Relaxed structures from a DFT study of Si substituting for Ti at the coincidence interface of C54 TiSi2(001) with Ti-terminated TiN(111)

They can include metastable forms and reference structures, such as a clean host or a free molecule. Learned potentials proposed many of the starting structures, and made any amorphous part.

A slab (N57Si85Ti117, net moment 9.9 μB), relaxed in r2SCAN with the first 59 atoms held:
259
Lattice="11.873 4.1324 0 2.3153 12.3972 0 0 0 33.44" pbc="T T F"
N 5.993 2.881 12.629
N 10.833 10.036 12.637
N 9.554 12.662 12.638
N 11.152 15.067 12.637
N 1.489 0.721 12.671
N 3.136 3.07 12.661
N 10.489 5.062 12.72
N 7.623 5.269 12.656
N 4.684 5.479 12.679
N 1.853 5.725 12.714
N 12.097 7.457 12.729
N 9.222 7.666 12.7
N 6.315 7.886 12.724
N 3.45 8.088 12.681
N 7.937 10.29 12.687
N 5.061 10.464 12.736
N 2.166 10.709 12.698
N 12.441 12.46 12.67
N 6.671 12.865 12.661
Ti 6.109 4.567 13.722
Ti 10.93 11.698 13.731
Ti 4.564 2.109 13.843
Ti 7.717 6.919 13.849
Ti 9.324 9.356 13.83
Ti 5.141 12.143 13.834
Ti 1.655 2.391 13.873
Ti 8.968 4.285 13.901
Ti 3.227 4.673 13.916
Ti 4.81 7.104 13.888
Ti 1.941 7.447 13.91
Ti 12.232 9.164 13.885
Ti 3.497 9.743 13.884
Ti 8.077 11.992 13.892
Ti 2.341 12.381 13.874
Ti 12.467 14.15 13.855
Ti 9.672 14.332 13.866
Ti 10.572 6.721 13.986
Ti 6.492 9.552 13.988
Si 6.182 6.657 16.047
Si 10.833 9.557 16.049
Si 13.532 13.508 16.039
Si 8.488 13.602 16.032
Si 1.203 1.204 16.094
Si 3.486 2.709 16.054
Si 8.522 5.519 16.061
Si 8.543 10.79 16.062
Si 3.856 11.013 16.078
Si 10.798 15.091 16.07
Ti 6.071 3.892 16.218
Si 3.765 5.577 16.19
Si 1.316 6.602 16.196
Ti 10.915 12.4 16.217
Ti 1.279 3.96 16.28
Ti 10.782 3.991 16.3
Ti 3.899 8.213 16.301
Ti 8.494 8.15 16.286
Ti 6.212 12.269 16.264
Si 6.184 9.599 16.443
Si 10.831 6.714 16.457
Ti 4.488 2.155 6.504
Ti 1.608 2.373 6.511
Ti 8.991 4.333 6.507
Ti 6.106 4.551 6.503
Ti 3.222 4.767 6.507
Ti 10.603 6.722 6.513
Ti 7.722 6.941 6.51
Ti 4.84 7.161 6.512
Ti 1.958 7.377 6.51
Ti 12.215 9.114 6.511
Ti 9.335 9.328 6.511
Ti 6.455 9.548 6.514
Ti 3.575 9.77 6.515
Ti 10.95 11.723 6.502
Ti 8.069 11.939 6.505
Ti 5.189 12.158 6.512
Ti 2.312 12.38 6.511
Ti 12.569 14.119 6.505
Ti 9.687 14.336 6.499
N 2.988 1.429 7.669
N 7.487 3.607 7.662
N 4.602 3.824 7.663
N 1.723 4.041 7.671
N 11.983 5.781 7.675
N 9.105 5.998 7.674
N 6.219 6.217 7.67
N 3.337 6.436 7.67
N 10.717 8.386 7.674
N 7.835 8.604 7.674
N 4.955 8.823 7.676
N 2.077 9.044 7.673
N 12.332 10.782 7.669
N 9.449 10.995 7.667
N 6.569 11.213 7.671
N 3.691 11.435 7.677
N 11.066 13.393 7.661
N 8.183 13.608 7.662
N 12.685 15.787 7.67
Ti 1.488 0.704 8.904
Ti 5.984 2.88 8.884
Ti 3.102 3.097 8.897
Ti 10.485 5.057 8.91
Ti 7.602 5.276 8.893
Ti 4.717 5.49 8.892
Ti 1.841 5.707 8.904
Ti 12.099 7.447 8.909
Ti 9.216 7.665 8.908
Ti 6.334 7.882 8.91
Ti 3.455 8.1 8.91
Ti 10.832 10.054 8.895
Ti 7.947 10.27 8.903
Ti 5.069 10.488 8.909
Ti 2.19 10.711 8.903
Ti 12.447 12.45 8.89
Ti 9.564 12.664 8.885
Ti 6.682 12.879 8.895
Ti 11.183 15.062 8.893
N 4.486 2.15 10.164
N 1.604 2.374 10.187
N 8.989 4.336 10.173
N 6.1 4.553 10.16
N 3.214 4.766 10.177
N 10.604 6.72 10.19
N 7.723 6.94 10.186
N 4.831 7.161 10.185
N 1.955 7.378 10.178
N 12.216 9.111 10.184
N 9.33 9.321 10.183
N 6.448 9.542 10.194
N 3.571 9.765 10.191
N 10.947 11.72 10.165
N 8.058 11.936 10.171
N 5.184 12.152 10.183
N 12.565 14.125 10.173
N 9.678 14.332 10.156
N 14.18 16.515 10.19
Ti 7.493 3.609 11.426
Ti 4.593 3.826 11.432
Ti 6.208 6.224 11.443
Ti 12.336 10.777 11.444
Ti 9.438 10.984 11.431
Ti 11.062 13.397 11.428
Ti 8.186 13.605 11.437
Ti 2.983 1.427 11.451
Ti 1.724 4.044 11.482
Ti 11.985 5.787 11.489
Ti 9.107 5.997 11.475
Ti 3.337 6.426 11.472
Ti 10.722 8.378 11.472
Ti 7.82 8.6 11.484
Ti 4.952 8.828 11.498
Ti 2.057 9.044 11.457
Ti 6.563 11.204 11.478
Ti 3.681 11.436 11.461
Ti 12.684 15.79 11.473
Ti 4.927 1.937 18.239
Ti 12.066 14.341 18.235
Si 7.363 3.34 18.292
Si 2.589 3.351 18.339
Si 4.876 4.689 18.31
Ti 7.312 6.074 18.314
Si 2.538 8.795 18.341
Ti 9.694 10.209 18.311
Si 2.576 11.585 18.326
Si 12.121 11.604 18.308
Si 9.618 12.946 18.289
Si 4.852 12.958 18.31
Si 9.638 4.724 18.376
Ti 2.561 6.076 18.392
Ti 12.09 6.053 18.421
Si 4.997 7.46 18.409
Si 9.686 7.472 18.424
Si 7.316 8.817 18.423
Si 12.013 8.816 18.392
Ti 4.902 10.229 18.413
Si 7.357 11.56 18.365
Si 4.987 3.317 20.435
Si 12.001 12.966 20.441
Ti 9.657 14.335 20.443
Si 12.062 15.719 20.444
Si 0.165 0.517 20.509
Ti 2.577 1.937 20.486
Si 2.536 4.679 20.496
Si 7.273 4.663 20.455
Ti 4.928 6.057 20.503
Ti 9.686 6.067 20.515
Si 7.335 7.446 20.504
Si 2.593 7.471 20.508
Si 12.088 7.477 20.501
Si 4.896 8.807 20.514
Si 9.656 8.837 20.503
Ti 2.554 10.201 20.486
Ti 7.299 10.22 20.522
Ti 12.056 10.235 20.488
Si 4.964 11.63 20.512
Si 9.722 11.622 20.462
Si 7.239 12.955 20.454
Si 1.358 2.628 22.602
Si 6.109 2.602 22.561
Ti 3.769 4.003 22.604
Ti 8.519 4.004 22.59
Si 1.411 5.408 22.59
Si 6.174 5.388 22.589
Si 10.928 5.399 22.615
Si 8.473 6.753 22.621
Ti 6.126 8.145 22.624
Ti 10.875 8.147 22.62
Si 8.533 9.532 22.611
Si 10.821 10.895 22.617
Ti 3.712 12.268 22.628
Ti 8.47 12.265 22.6
Ti 13.225 12.289 22.609
Si 6.122 13.641 22.64
Si 10.875 13.658 22.598
Si 13.171 15.017 22.579
Si 3.718 6.776 22.654
Si 3.782 9.536 22.661
Si 6.043 10.878 22.664
Si 1.338 1.289 24.731
Si 3.688 2.619 24.747
Ti 1.384 4.035 24.72
Ti 6.133 3.979 24.702
Ti 10.88 3.997 24.744
Si 8.57 5.388 24.748
Si 6.178 6.726 24.728
Si 1.374 6.751 24.712
Si 8.456 10.87 24.747
Si 8.465 13.669 24.7
Si 13.25 13.686 24.739
Si 10.789 15.028 24.744
Si 3.83 5.392 24.751
Si 10.82 6.755 24.762
Ti 8.512 8.15 24.757
Si 6.278 9.501 24.756
Si 10.913 9.525 24.768
Si 3.558 10.91 24.753
Ti 10.856 12.278 24.788
Ti 3.752 8.146 24.871
Ti 6.079 12.269 24.865
Si 4.919 10.212 26.548
Ti 4.912 1.941 26.839
Ti 2.608 6.074 26.84
Si 2.457 0.988 26.877
Si 7.336 3.375 26.888
Si 9.643 4.638 26.927
Ti 7.384 6.058 26.901
Ti 12.012 6.089 26.909
Si 5.064 7.02 26.88
Si 9.748 7.51 26.94
Si 2.185 8.721 26.902
Si 12.051 8.774 26.904
Ti 9.719 10.262 26.886
Si 12.136 11.36 26.881
Si 7.628 11.692 26.911
Si 9.56 13.181 26.863
Ti 11.977 14.291 26.875
Si 2.537 3.465 26.955
Si 5.004 4.545 26.955
Si 7.647 8.639 27.138
Si 14.059 15.902 27.127

A slab (N57Si85Ti117, net moment 9.9 μB), relaxed in r2SCAN with the first 59 atoms held:
259
Lattice="11.873 4.1324 0 2.3153 12.3972 0 0 0 33.44" pbc="T T F"
N 5.993 2.881 12.629
N 10.833 10.036 12.637
N 9.554 12.662 12.638
N 11.152 15.067 12.637
N 1.489 0.721 12.671
N 3.136 3.07 12.661
N 10.489 5.062 12.72
N 7.623 5.269 12.656
N 4.684 5.479 12.679
N 1.853 5.725 12.714
N 12.097 7.457 12.729
N 9.222 7.666 12.7
N 6.315 7.886 12.724
N 3.45 8.088 12.681
N 7.937 10.29 12.687
N 5.061 10.464 12.736
N 2.166 10.709 12.698
N 12.441 12.46 12.67
N 6.671 12.865 12.661
Ti 6.109 4.567 13.722
Ti 10.93 11.698 13.731
Ti 4.564 2.109 13.843
Ti 7.717 6.919 13.849
Ti 9.324 9.356 13.83
Ti 5.141 12.143 13.834
Ti 1.655 2.391 13.873
Ti 8.968 4.285 13.901
Ti 3.227 4.673 13.916
Ti 4.81 7.104 13.888
Ti 1.941 7.447 13.91
Ti 12.232 9.164 13.885
Ti 3.497 9.743 13.884
Ti 8.077 11.992 13.892
Ti 2.341 12.381 13.874
Ti 12.467 14.15 13.855
Ti 9.672 14.332 13.866
Ti 10.572 6.721 13.986
Ti 6.492 9.552 13.988
Si 6.182 6.657 16.047
Si 10.833 9.557 16.049
Si 13.532 13.508 16.039
Si 8.488 13.602 16.032
Si 1.203 1.204 16.094
Si 3.486 2.709 16.054
Si 8.522 5.519 16.061
Si 8.543 10.79 16.062
Si 3.856 11.013 16.078
Si 10.798 15.091 16.07
Ti 6.071 3.892 16.218
Si 3.765 5.577 16.19
Si 1.316 6.602 16.196
Ti 10.915 12.4 16.217
Ti 1.279 3.96 16.28
Ti 10.782 3.991 16.3
Ti 3.899 8.213 16.301
Ti 8.494 8.15 16.286
Ti 6.212 12.269 16.264
Si 6.184 9.599 16.443
Si 10.831 6.714 16.457
Ti 4.488 2.155 6.504
Ti 1.608 2.373 6.51
Ti 8.99 4.333 6.507
Ti 6.106 4.551 6.503
Ti 3.222 4.767 6.507
Ti 10.603 6.722 6.513
Ti 7.722 6.941 6.51
Ti 4.84 7.161 6.512
Ti 1.958 7.377 6.51
Ti 12.215 9.114 6.511
Ti 9.335 9.328 6.511
Ti 6.455 9.548 6.514
Ti 3.575 9.77 6.515
Ti 10.95 11.723 6.502
Ti 8.069 11.939 6.505
Ti 5.189 12.158 6.512
Ti 2.312 12.38 6.511
Ti 12.569 14.119 6.505
Ti 9.687 14.336 6.499
N 2.988 1.429 7.669
N 7.487 3.607 7.662
N 4.602 3.824 7.663
N 1.723 4.041 7.671
N 11.983 5.781 7.675
N 9.105 5.998 7.674
N 6.219 6.217 7.67
N 3.337 6.436 7.67
N 10.717 8.386 7.674
N 7.835 8.604 7.674
N 4.955 8.823 7.676
N 2.077 9.044 7.673
N 12.332 10.782 7.669
N 9.449 10.995 7.667
N 6.569 11.213 7.671
N 3.691 11.435 7.677
N 11.066 13.393 7.661
N 8.183 13.608 7.662
N 12.685 15.787 7.67
Ti 1.488 0.704 8.904
Ti 5.984 2.88 8.884
Ti 3.102 3.097 8.897
Ti 10.485 5.057 8.91
Ti 7.602 5.276 8.893
Ti 4.717 5.49 8.892
Ti 1.841 5.707 8.904
Ti 12.099 7.447 8.909
Ti 9.216 7.665 8.908
Ti 6.334 7.882 8.91
Ti 3.455 8.1 8.91
Ti 10.832 10.054 8.895
Ti 7.947 10.27 8.903
Ti 5.069 10.488 8.909
Ti 2.19 10.711 8.903
Ti 12.447 12.45 8.89
Ti 9.564 12.664 8.885
Ti 6.682 12.879 8.895
Ti 11.183 15.062 8.893
N 4.486 2.15 10.164
N 1.604 2.374 10.188
N 8.989 4.336 10.173
N 6.1 4.553 10.16
N 3.214 4.766 10.177
N 10.604 6.72 10.19
N 7.723 6.94 10.186
N 4.831 7.161 10.185
N 1.955 7.378 10.178
N 12.216 9.111 10.184
N 9.331 9.321 10.183
N 6.448 9.542 10.195
N 3.571 9.765 10.191
N 10.947 11.72 10.165
N 8.058 11.936 10.171
N 5.184 12.152 10.183
N 12.565 14.125 10.172
N 9.678 14.332 10.156
N 14.18 16.515 10.19
Ti 7.493 3.609 11.425
Ti 4.593 3.826 11.432
Ti 6.208 6.224 11.443
Ti 12.336 10.777 11.444
Ti 9.438 10.984 11.431
Ti 11.062 13.397 11.428
Ti 8.186 13.605 11.437
Ti 2.983 1.427 11.451
Ti 1.724 4.044 11.482
Ti 11.985 5.788 11.489
Ti 9.107 5.997 11.475
Ti 3.337 6.426 11.472
Ti 10.722 8.378 11.472
Ti 7.82 8.6 11.484
Ti 4.952 8.828 11.498
Ti 2.056 9.044 11.457
Ti 6.563 11.204 11.478
Ti 3.681 11.436 11.461
Ti 12.684 15.79 11.474
Ti 4.929 1.94 18.236
Ti 12.068 14.343 18.234
Si 2.589 3.348 18.347
Si 7.369 3.342 18.287
Si 4.874 4.689 18.312
Ti 7.311 6.074 18.31
Si 2.539 8.798 18.349
Ti 9.693 10.209 18.3
Si 2.581 11.583 18.335
Si 12.118 11.601 18.306
Si 4.851 12.961 18.314
Si 9.618 12.95 18.282
Si 9.634 4.716 18.383
Ti 12.086 6.048 18.427
Ti 2.558 6.073 18.396
Si 4.997 7.458 18.407
Si 9.681 7.468 18.423
Si 7.316 8.816 18.421
Si 12.006 8.813 18.388
Ti 4.905 10.23 18.417
Si 7.359 11.563 18.362
Si 4.99 3.318 20.443
Si 9.72 11.624 20.435
Si 7.231 12.959 20.443
Si 12.002 12.967 20.435
Ti 9.651 14.34 20.434
Si 0.163 0.516 20.524
Ti 2.578 1.94 20.503
Si 2.528 4.678 20.511
Si 7.27 4.661 20.452
Ti 4.926 6.055 20.503
Ti 9.696 6.062 20.52
Si 7.328 7.442 20.495
Si 2.604 7.467 20.51
Si 12.094 7.476 20.502
Si 4.902 8.803 20.517
Si 9.658 8.844 20.482
Ti 2.546 10.202 20.51
Ti 7.292 10.225 20.52
Ti 12.072 10.226 20.483
Si 4.96 11.632 20.522
Si 12.07 15.716 20.452
Si 6.107 2.596 22.574
Si 1.36 2.663 22.628
Ti 3.769 3.994 22.613
Ti 8.509 3.999 22.588
Si 6.167 5.384 22.588
Si 8.472 6.742 22.59
Ti 6.13 8.137 22.63
Ti 10.865 8.144 22.596
Si 3.765 9.483 22.647
Si 8.52 9.534 22.579
Si 10.825 10.895 22.558
Ti 3.717 12.267 22.638
Ti 8.485 12.285 22.571
Ti 13.225 12.29 22.593
Si 10.884 13.687 22.562
Si 1.417 5.407 22.651
Si 10.929 5.381 22.653
Si 3.703 6.748 22.68
Si 6.056 10.901 22.677
Si 6.12 13.627 22.661
Si 13.193 15.038 22.654
Si 1.325 1.311 24.68
Si 3.887 2.619 24.729
Ti 6.147 3.998 24.732
Si 8.524 5.397 24.726
Si 6.073 6.716 24.747
Si 10.801 6.799 24.721
Ti 8.498 8.147 24.677
Si 10.926 9.548 24.702
Si 3.782 10.834 24.71
Si 8.48 10.877 24.685
Si 13.097 10.953 24.735
Ti 10.842 12.267 24.692
Si 8.525 13.62 24.745
Si 13.124 13.642 24.721
Si 10.771 15.044 24.74
Ti 1.391 4.01 24.842
Si 3.905 5.345 24.775
Si 6.195 9.493 24.775
Ti 10.955 3.997 24.881
Ti 3.739 8.161 24.891
Ti 6.025 12.285 24.93
Si 2.524 6.08 26.532
Si 2.572 2.124 26.649
Si 2.511 9.95 26.683
Si 9.541 4.744 26.837
Ti 11.935 6.159 26.827
Ti 9.712 10.176 26.829
Si 3.571 12.252 26.834
Ti 5.098 1.924 26.911
Si 7.41 3.432 26.933
Ti 7.335 6.108 26.88
Si 5.249 7.53 26.914
Si 9.64 7.477 26.853
Si 7.425 8.809 26.905
Si 11.836 8.821 26.852
Ti 5.066 10.194 26.907
Si 7.549 11.469 26.858
Si 9.658 12.845 26.896
Ti 11.884 14.317 26.883
Si 11.823 11.757 27.062
Si 5.265 4.494 27.161
Si 5.802 12.524 27.894

A slab (N57Si84Ti118, net moment 9.9 μB), relaxed in r2SCAN with the first 59 atoms held:
259
Lattice="11.873 4.1324 0 2.3153 12.3972 0 0 0 33.44" pbc="T T F"
N 5.993 2.881 12.629
N 10.833 10.036 12.637
N 9.554 12.662 12.638
N 11.152 15.067 12.637
N 1.489 0.721 12.671
N 3.136 3.07 12.661
N 10.489 5.062 12.72
N 7.623 5.269 12.656
N 4.684 5.479 12.679
N 1.853 5.725 12.714
N 12.097 7.457 12.729
N 9.222 7.666 12.7
N 6.315 7.886 12.724
N 3.45 8.088 12.681
N 7.937 10.29 12.687
N 5.061 10.464 12.736
N 2.166 10.709 12.698
N 12.441 12.46 12.67
N 6.671 12.865 12.661
Ti 6.109 4.567 13.722
Ti 10.93 11.698 13.731
Ti 4.564 2.109 13.843
Ti 7.717 6.919 13.849
Ti 9.324 9.356 13.83
Ti 5.141 12.143 13.834
Ti 1.655 2.391 13.873
Ti 8.968 4.285 13.901
Ti 3.227 4.673 13.916
Ti 4.81 7.104 13.888
Ti 1.941 7.447 13.91
Ti 12.232 9.164 13.885
Ti 3.497 9.743 13.884
Ti 8.077 11.992 13.892
Ti 2.341 12.381 13.874
Ti 12.467 14.15 13.855
Ti 9.672 14.332 13.866
Ti 10.572 6.721 13.986
Ti 6.492 9.552 13.988
Si 6.182 6.657 16.047
Si 10.833 9.557 16.049
Si 13.532 13.508 16.039
Si 8.488 13.602 16.032
Si 1.203 1.204 16.094
Si 3.486 2.709 16.054
Si 8.522 5.519 16.061
Si 8.543 10.79 16.062
Si 3.856 11.013 16.078
Si 10.798 15.091 16.07
Ti 6.071 3.892 16.218
Si 3.765 5.577 16.19
Si 1.316 6.602 16.196
Ti 10.915 12.4 16.217
Ti 1.279 3.96 16.28
Ti 10.782 3.991 16.3
Ti 3.899 8.213 16.301
Ti 8.494 8.15 16.286
Ti 6.212 12.269 16.264
Si 6.184 9.599 16.443
Si 10.831 6.714 16.457
Ti 4.488 2.155 6.504
Ti 1.608 2.373 6.51
Ti 8.991 4.333 6.507
Ti 6.106 4.551 6.503
Ti 3.222 4.767 6.507
Ti 10.603 6.722 6.513
Ti 7.722 6.941 6.51
Ti 4.84 7.161 6.512
Ti 1.958 7.377 6.51
Ti 12.215 9.114 6.511
Ti 9.335 9.328 6.511
Ti 6.455 9.548 6.514
Ti 3.575 9.77 6.515
Ti 10.95 11.723 6.502
Ti 8.069 11.939 6.505
Ti 5.189 12.158 6.512
Ti 2.312 12.38 6.511
Ti 12.569 14.12 6.505
Ti 9.687 14.336 6.498
N 2.988 1.429 7.669
N 7.487 3.607 7.662
N 4.602 3.824 7.662
N 1.723 4.041 7.671
N 11.983 5.781 7.675
N 9.105 5.998 7.674
N 6.219 6.217 7.67
N 3.337 6.436 7.67
N 10.717 8.386 7.674
N 7.835 8.604 7.674
N 4.955 8.823 7.676
N 2.077 9.044 7.673
N 12.332 10.782 7.669
N 9.449 10.995 7.667
N 6.569 11.213 7.671
N 3.691 11.435 7.677
N 11.066 13.393 7.661
N 8.183 13.608 7.662
N 12.685 15.787 7.67
Ti 1.488 0.704 8.904
Ti 5.984 2.88 8.884
Ti 3.102 3.097 8.897
Ti 10.485 5.057 8.91
Ti 7.602 5.276 8.893
Ti 4.717 5.49 8.892
Ti 1.841 5.707 8.904
Ti 12.099 7.447 8.909
Ti 9.216 7.665 8.908
Ti 6.334 7.882 8.91
Ti 3.455 8.1 8.91
Ti 10.832 10.054 8.895
Ti 7.947 10.27 8.903
Ti 5.069 10.488 8.909
Ti 2.19 10.711 8.903
Ti 12.447 12.45 8.89
Ti 9.564 12.664 8.885
Ti 6.682 12.879 8.895
Ti 11.183 15.062 8.893
N 4.486 2.151 10.164
N 1.604 2.374 10.187
N 8.989 4.336 10.173
N 6.1 4.553 10.16
N 3.214 4.766 10.177
N 10.604 6.72 10.19
N 7.723 6.94 10.186
N 4.831 7.161 10.185
N 1.955 7.378 10.178
N 12.216 9.111 10.184
N 9.331 9.321 10.183
N 6.448 9.542 10.194
N 3.571 9.765 10.191
N 10.947 11.72 10.165
N 8.058 11.936 10.171
N 5.184 12.152 10.183
N 12.565 14.125 10.172
N 9.678 14.332 10.156
N 14.18 16.515 10.19
Ti 7.493 3.609 11.425
Ti 4.593 3.826 11.432
Ti 6.208 6.224 11.443
Ti 12.336 10.777 11.444
Ti 9.438 10.984 11.431
Ti 11.062 13.396 11.428
Ti 8.186 13.605 11.437
Ti 2.983 1.428 11.451
Ti 1.724 4.044 11.482
Ti 11.985 5.788 11.489
Ti 9.107 5.997 11.475
Ti 3.337 6.426 11.472
Ti 10.722 8.378 11.472
Ti 7.82 8.6 11.484
Ti 4.952 8.828 11.498
Ti 2.056 9.044 11.457
Ti 6.563 11.204 11.478
Ti 3.681 11.436 11.461
Ti 12.684 15.79 11.473
Ti 4.931 1.942 18.241
Ti 12.069 14.343 18.235
Si 7.368 3.344 18.292
Si 2.59 3.351 18.345
Si 4.871 4.687 18.315
Ti 7.311 6.074 18.313
Si 2.539 8.797 18.345
Ti 9.693 10.211 18.303
Si 2.582 11.586 18.331
Si 12.118 11.602 18.306
Si 4.852 12.963 18.312
Si 9.62 12.951 18.287
Si 9.635 4.717 18.382
Ti 12.088 6.049 18.425
Ti 2.558 6.072 18.394
Si 4.996 7.457 18.407
Si 9.681 7.468 18.423
Si 7.316 8.817 18.421
Si 12.007 8.814 18.387
Ti 4.906 10.232 18.414
Si 7.361 11.566 18.363
Si 9.72 11.625 20.442
Si 12.007 12.966 20.433
Ti 9.648 14.344 20.443
Si 0.164 0.516 20.521
Ti 2.58 1.938 20.497
Si 4.991 3.32 20.453
Si 2.532 4.679 20.511
Si 7.269 4.665 20.461
Ti 4.931 6.054 20.51
Ti 9.698 6.061 20.521
Si 7.332 7.441 20.496
Si 2.601 7.47 20.505
Si 12.096 7.475 20.498
Si 4.903 8.807 20.51
Si 9.661 8.844 20.482
Ti 2.547 10.207 20.497
Ti 7.293 10.226 20.52
Ti 12.072 10.227 20.484
Si 4.965 11.636 20.518
Si 7.231 12.96 20.452
Si 12.07 15.718 20.453
Si 6.103 2.605 22.602
Si 1.364 2.656 22.613
Ti 3.762 4.008 22.62
Ti 8.518 4.001 22.592
Si 1.409 5.407 22.646
Si 6.163 5.374 22.614
Si 8.469 6.737 22.589
Si 3.711 6.768 22.649
Ti 6.13 8.147 22.621
Ti 10.868 8.138 22.594
Si 3.766 9.5 22.624
Si 8.522 9.531 22.577
Si 10.831 10.89 22.565
Ti 3.72 12.269 22.636
Ti 8.485 12.289 22.583
Ti 13.224 12.284 22.596
Si 10.886 13.679 22.553
Si 13.201 15.036 22.647
Si 10.932 5.383 22.657
Si 6.06 10.906 22.682
Si 6.124 13.64 22.661
Si 1.317 1.315 24.682
Si 3.875 2.65 24.725
Si 8.537 5.389 24.723
Si 6.099 6.747 24.729
Si 10.789 6.799 24.733
Ti 8.503 8.141 24.677
Si 10.905 9.533 24.698
Si 3.809 10.841 24.71
Si 8.477 10.865 24.687
Ti 10.845 12.268 24.683
Si 13.145 13.63 24.704
Si 10.823 15.016 24.713
Ti 1.386 3.997 24.81
Ti 6.138 4.006 24.801
Si 3.751 5.395 24.791
Si 1.328 6.802 24.778
Ti 3.739 8.17 24.842
Si 6.215 9.496 24.778
Si 8.527 13.614 24.766
Ti 10.965 3.992 24.878
Ti 6.031 12.302 24.939
Si 2.571 2.156 26.646
Si 2.554 9.931 26.666
Si 7.512 3.304 26.836
Si 9.554 4.747 26.848
Ti 7.277 5.998 26.835
Ti 11.927 6.196 26.837
Si 12.015 9.013 26.802
Ti 9.692 10.14 26.825
Si 3.598 12.27 26.81
Ti 5.101 1.975 26.91
Si 4.675 4.686 26.924
Ti 2.551 6.233 26.871
Si 5.076 7.337 26.852
Si 9.577 7.462 26.884
Si 7.394 8.671 26.915
Ti 5.112 10.184 26.917
Si 7.574 11.504 26.859
Si 12.008 11.608 26.901
Si 9.706 12.831 26.892
Ti 11.931 14.247 26.878
Si 5.816 12.559 27.877
